Relaxed surfaces of WIr2O6 (P42/mnm)

Miller indices refer to the conventional cell with roughly a = 4.7 Å, c = 9.3 Å. A slab's termination, or an adsorbate's site, needn't be the most stable one. Unless it was free, the lattice is the bulk crystal's, which may come from another functional.

A (110) slab (16 Ir, 48 O and 8 W atoms), relaxed in r2SCAN:
72
Lattice="6.5629 0 0 0 9.1569 0 0 0 27.1824" pbc="T T F"
O 0 0 7.445
O 0 3.113 7.369
O 0 6.043 7.369
W 0 4.578 8.432
O 2.01 4.578 8.535
O 4.553 4.578 8.535
Ir 0 1.516 8.634
Ir 0 7.641 8.634
O 2.003 1.399 8.659
O 4.56 1.399 8.659
Ir 3.281 3.019 8.687
Ir 3.281 6.138 8.687
O 2.003 7.758 8.659
O 4.56 7.758 8.659
W 3.281 0 8.95
O 0 3.158 9.889
O 0 5.999 9.889
O 0 0 9.967
O 3.281 3.124 10.69
O 3.281 6.033 10.69
O 3.281 0 10.771
W 0 0 11.916
Ir 0 3.042 11.875
O 1.31 4.578 11.888
W 3.281 4.578 11.948
O 5.253 4.578 11.888
Ir 0 6.115 11.875
O 1.289 1.442 11.953
O 5.274 1.442 11.953
Ir 3.281 1.572 12.038
Ir 3.281 7.584 12.038
O 1.289 7.715 11.953
O 5.274 7.715 11.953
O 3.281 0 13.307
O 3.281 3.16 13.297
O 3.281 5.997 13.297
O 0 0 13.876
O 0 3.16 13.885
O 0 5.997 13.885
Ir 0 1.572 15.144
Ir 0 7.584 15.144
O 1.992 1.442 15.229
O 4.57 1.442 15.229
W 0 4.578 15.235
O 1.992 7.715 15.229
O 4.57 7.715 15.229
W 3.281 0 15.266
Ir 3.281 3.042 15.308
O 1.972 4.578 15.295
O 4.591 4.578 15.295
Ir 3.281 6.115 15.308
O 0 0 16.411
O 0 3.124 16.492
O 0 6.033 16.492
O 3.281 0 17.216
O 3.281 3.158 17.294
O 3.281 5.999 17.294
W 0 0 18.233
O 1.279 1.399 18.523
O 5.284 1.399 18.523
Ir 3.281 1.516 18.549
Ir 0 3.019 18.495
Ir 0 6.138 18.495
Ir 3.281 7.641 18.549
O 1.279 7.758 18.523
O 5.284 7.758 18.523
O 1.272 4.578 18.648
O 5.291 4.578 18.648
W 3.281 4.578 18.75
O 3.281 0 19.738
O 3.281 3.113 19.813
O 3.281 6.043 19.813

A (110) slab (16 Ir, 48 O and 8 W atoms), relaxed in r2SCAN:
72
Lattice="6.5629 0 0 0 9.1569 0 0 0 28.5491" pbc="T T F"
O 0 0 7.361
O 3.281 3.063 8.169
O 3.281 6.094 8.169
W 0 0 9.062
O 1.254 4.578 9.19
W 3.281 4.578 9.169
O 5.309 4.578 9.19
O 1.301 1.419 9.389
Ir 3.281 1.432 9.421
O 5.261 1.419 9.389
Ir 0 3.003 9.386
Ir 0 6.154 9.386
O 1.301 7.738 9.389
Ir 3.281 7.725 9.421
O 5.261 7.738 9.389
O 3.281 3.214 10.642
O 3.281 5.943 10.642
O 3.281 0 10.729
O 0 3.147 11.321
O 0 6.01 11.321
O 0 0 11.358
O 1.992 1.442 12.632
O 4.571 1.442 12.632
Ir 0 1.545 12.593
Ir 3.281 3.042 12.595
O 1.972 4.578 12.636
O 4.591 4.578 12.636
Ir 3.281 6.115 12.595
Ir 0 7.612 12.593
O 1.992 7.715 12.632
O 4.571 7.715 12.632
W 3.281 0 12.693
W 0 4.578 12.679
O 0 0 13.901
O 0 3.156 13.935
O 0 6.001 13.935
O 3.281 0 14.648
O 3.281 3.156 14.614
O 3.281 6.001 14.614
W 0 0 15.856
O 1.29 1.442 15.917
O 5.273 1.442 15.917
O 1.309 4.578 15.913
W 3.281 4.578 15.87
O 5.254 4.578 15.913
O 1.29 7.715 15.917
O 5.273 7.715 15.917
Ir 3.281 1.545 15.956
Ir 0 3.042 15.954
Ir 0 6.115 15.954
Ir 3.281 7.612 15.956
O 3.281 0 17.191
O 3.281 3.147 17.228
O 3.281 6.01 17.228
O 0 0 17.82
O 0 3.214 17.907
O 0 5.943 17.907
Ir 0 1.432 19.128
Ir 0 7.725 19.128
O 1.98 1.419 19.16
O 4.583 1.419 19.16
Ir 3.281 3.003 19.163
Ir 3.281 6.154 19.163
O 1.98 7.738 19.16
O 4.583 7.738 19.16
W 0 4.578 19.38
O 2.027 4.578 19.359
O 4.535 4.578 19.359
W 3.281 0 19.487
O 0 3.063 20.38
O 0 6.094 20.38
O 3.281 0 21.188

A (210) slab (24 Ir, 72 O and 12 W atoms), relaxed in r2SCAN with the first 48 atoms held:
108
Lattice="9.1569 0 0 0 10.3768 0 0 0 27.7977" pbc="T T F"
O 1.425 2.921 11.522
O 4.578 2.918 11.521
O 7.732 2.921 11.522
O 0 7.675 11.737
O 3.154 7.674 11.739
O 6.003 7.674 11.739
W 0 4.151 11.932
Ir 3.022 4.151 11.932
Ir 6.135 4.151 11.932
O 0 0.627 12.126
O 3.154 0.628 12.124
O 6.003 0.628 12.124
O 1.425 5.381 12.341
O 4.578 5.383 12.342
O 7.732 5.381 12.341
Ir 1.556 7.264 12.969
W 4.578 7.264 12.969
Ir 7.601 7.264 12.969
O 1.425 9.147 13.597
O 4.578 9.144 13.596
O 7.732 9.147 13.597
O 0 3.524 13.812
O 3.154 3.523 13.815
O 6.003 3.523 13.815
W 0 0 14.007
Ir 3.022 0 14.007
Ir 6.135 0 14.007
O 0 6.853 14.202
O 3.154 6.854 14.199
O 6.003 6.854 14.199
O 1.425 1.23 14.417
O 4.578 1.232 14.418
O 7.732 1.23 14.417
Ir 1.556 3.113 15.045
W 4.578 3.113 15.045
Ir 7.601 3.113 15.045
O 1.425 4.996 15.672
O 4.578 4.994 15.671
O 7.732 4.996 15.672
O 0 9.75 15.888
O 3.154 9.749 15.89
O 6.003 9.749 15.89
W 0 6.226 16.082
Ir 3.022 6.226 16.082
Ir 6.135 6.226 16.082
O 0 2.702 16.277
O 3.154 2.703 16.274
O 6.003 2.703 16.274
O 4.578 1.21 7.139
O 1.404 1.081 7.154
O 7.753 1.081 7.154
O 3.121 5.582 7.64
O 6.036 5.582 7.64
O 0 5.598 7.703
Ir 3.047 2.163 7.792
Ir 6.11 2.163 7.792
W 0 1.923 7.932
O 1.371 3.309 8.222
O 7.786 3.309 8.222
O 4.578 3.366 8.232
W 4.578 5.29 8.673
Ir 1.511 5.189 8.825
Ir 7.646 5.189 8.825
O 4.578 7.162 9.343
O 1.42 7.111 9.408
O 7.737 7.111 9.408
O 3.14 1.486 9.632
O 6.017 1.486 9.632
O 0 1.348 9.681
Ir 3.024 8.318 9.857
Ir 6.133 8.318 9.857
W 0 8.232 10.012
O 0 4.801 10.096
O 3.139 4.826 10.05
O 6.018 4.826 10.05
O 1.409 9.537 10.189
O 7.748 9.537 10.189
O 4.578 9.58 10.191
Ir 1.569 1.023 10.901
Ir 7.588 1.023 10.901
W 4.578 1.062 10.884
O 4.578 7.432 16.491
O 1.436 7.462 16.456
O 7.721 7.462 16.456
Ir 1.523 9.327 17.11
Ir 7.633 9.327 17.11
W 4.578 9.251 17.267
O 1.4 0.821 17.813
O 7.757 0.821 17.813
O 4.578 0.778 17.857
O 0 5.554 17.899
W 0 2.148 18
O 3.193 5.582 17.971
O 5.964 5.582 17.971
Ir 2.998 1.996 18.184
Ir 6.159 1.996 18.184
O 0 8.917 18.236
O 3.13 8.903 18.297
O 6.026 8.903 18.297
O 4.578 3.154 18.746
O 1.405 3.254 18.701
O 7.751 3.254 18.701
W 4.578 4.93 19.241
Ir 1.536 5.22 19.157
Ir 7.621 5.22 19.157
O 0 5.245 20.297
O 3.179 5.083 20.378
O 5.978 5.083 20.378

A (111) slab (16 Ir, 48 O and 8 W atoms), relaxed in r2SCAN with the first 28 atoms held:
72
Lattice="6.5629 0 0 3.2814 9.7271 0 0 0 26.8166" pbc="T T F"
O 1.299 2.096 11.199
W 3.281 2.096 11.199
O 5.264 2.096 11.199
O 3.281 6.844 11.521
Ir 6.563 3.561 11.724
O 3.281 0.318 11.939
Ir 3.281 4.941 12.218
O 5.266 5.065 12.263
O 7.859 5.065 12.263
O 6.563 0.085 12.587
W 6.563 6.406 12.743
O 3.281 3 12.9
O 5.266 7.747 13.224
O 7.859 7.747 13.224
Ir 3.281 7.871 13.268
O 6.563 2.768 13.548
Ir 6.563 9.251 13.763
O 3.281 5.968 13.966
O 1.982 0.989 14.288
O 4.58 0.989 14.288
W 6.563 0.989 14.288
O 6.563 5.737 14.61
Ir 3.281 2.454 14.813
O 3.281 8.938 15.028
Ir 6.563 3.834 15.308
O 1.985 3.958 15.352
O 4.578 3.958 15.352
O 6.563 8.705 15.676
O 6.563 5.131 7.236
O 1.901 3.416 7.567
O 4.662 3.416 7.567
O 3.281 8.303 7.897
W 6.563 3.482 8.161
Ir 3.281 4.805 8.279
Ir 3.281 2.303 8.45
O 6.563 7.901 8.548
O 6.563 1.732 8.794
O 4.537 6.102 9.108
Ir 6.563 6.057 9.056
O 8.589 6.102 9.108
W 3.281 7.647 9.464
O 3.281 0.856 9.566
O 6.563 4.155 9.847
O 4.598 8.809 10.246
Ir 6.563 8.81 10.238
O 8.528 8.809 10.246
Ir 6.563 0.657 10.602
O 3.281 3.892 10.646
O 6.563 6.933 10.892
W 3.281 5.339 15.765
O 6.563 1.904 16.03
O 4.559 6.711 16.309
O 8.567 6.711 16.309
Ir 6.563 6.861 16.303
O 3.281 1.585 16.564
O 6.563 4.934 16.984
Ir 3.281 8.174 16.988
O 4.55 9.666 17.51
O 8.576 9.666 17.51
W 3.281 0.036 17.597
O 3.281 4.637 17.648
Ir 6.563 1.449 17.925
O 6.563 7.974 17.962
O 1.246 2.944 18.592
O 5.317 2.944 18.592
Ir 3.281 2.956 18.593
W 6.563 4.482 18.761
O 3.281 7.545 18.793
O 3.281 0.979 19.152
Ir 3.281 5.675 19.252
O 5.211 5.497 19.362
O 7.915 5.497 19.362

A (211) slab (24 Ir, 72 O and 12 W atoms), relaxed in r2SCAN:
108
Lattice="10.3768 0 0 -4.1507 9.3892 0 0 0 27.8889" pbc="T T F"
O 5.614 6.66 7.597
O 5.939 3.73 7.85
O 0.949 2.062 8.1
O 3.646 2.074 8.275
O 3.503 5.012 8.406
Ir 5.412 8.435 8.514
O -3.065 8.887 8.494
Ir 2.262 3.515 8.647
W 5.306 5.223 8.646
O 5.757 0.739 8.789
W 2.141 1.106 9.096
O 1.436 7.183 9.288
O 9.043 0.688 9.409
Ir 5.342 2.506 9.426
O 7.18 5.713 9.405
Ir -2.047 7.38 9.485
O -0.817 8.97 9.459
O 4.572 7.353 9.745
O 1.218 4.415 10.11
O -0.861 5.959 10.23
Ir 1.028 8.992 10.217
O 7.158 2.662 10.281
O 5.031 4.371 10.367
Ir 8.277 4.357 10.358
O 1.466 1.273 10.822
W 1.054 6.203 10.757
W 8.334 1.224 10.97
O 4.722 1.417 11.023
O 2.801 9.255 11.009
O -0.953 2.854 11.104
O -2.649 7.641 11.302
O 2.922 6.181 11.438
Ir 4.13 7.823 11.594
Ir 0.934 3.11 11.661
O 0.593 7.725 11.831
O 9.552 0.008 11.896
O 2.854 3.155 12.148
O 7.724 4.907 12.122
Ir 4.208 4.744 12.152
O 5.415 6.403 12.252
Ir 1.107 0.018 12.368
O 0.567 4.915 12.392
O 7.681 1.759 12.802
W 4.174 1.96 12.836
O 3.039 0.34 12.873
W 7.277 6.664 12.925
O 5.494 3.327 12.953
O 0.658 1.795 13.222
O -1.247 6.714 13.542
O 3.484 8.096 13.539
O 5.312 0.55 13.615
Ir 7.338 3.569 13.588
Ir 0.022 8.27 13.643
O 3.524 5.301 13.932
O -3.524 8.216 13.957
Ir -0.022 5.248 14.246
Ir 7.189 0.56 14.301
O -1.161 3.578 14.274
O 6.893 5.422 14.35
O 1.247 6.804 14.347
O 3.492 2.333 14.667
O 9.034 0.802 14.936
O 1.112 3.789 15.015
W 3.1 6.854 14.964
W -0.023 2.169 15.053
O 6.846 2.369 15.087
Ir 3.043 4.111 15.521
O -0.567 8.603 15.497
O 4.962 7.115 15.637
O 1.296 0.973 15.741
Ir 6.169 8.773 15.737
O 2.653 8.611 15.767
O 4.975 4.121 15.993
O -0.593 5.793 16.057
Ir 3.216 1.019 16.228
Ir 6.247 5.694 16.295
O -2.922 7.337 16.451
O 2.649 5.877 16.587
O 5.104 1.275 16.785
O -0.572 2.712 16.866
W 6.194 2.905 16.919
O 7.576 4.263 16.88
O 2.685 2.855 17.067
W -1.054 7.314 17.132
O 5.345 9.147 17.522
Ir 2.1 9.161 17.531
O 7.37 1.467 17.608
Ir -1.028 4.525 17.672
O 0.861 7.559 17.659
O -1.218 9.103 17.779
O 5.804 6.165 18.144
O 0.817 4.548 18.43
Ir 2.047 6.138 18.404
Ir 9.186 1.622 18.463
O 5.484 3.44 18.48
O 3.197 7.805 18.484
O -1.436 6.335 18.601
W 2.009 3.022 18.793
O 8.77 3.39 19.1
Ir 1.889 0.613 19.242
W 5.071 8.295 19.243
O 3.065 4.631 19.395
Ir 4.965 5.082 19.375
O -3.503 8.506 19.483
O 0.505 2.054 19.614
O 3.202 2.066 19.789
O 8.588 0.398 20.038
O 4.763 6.858 20.292
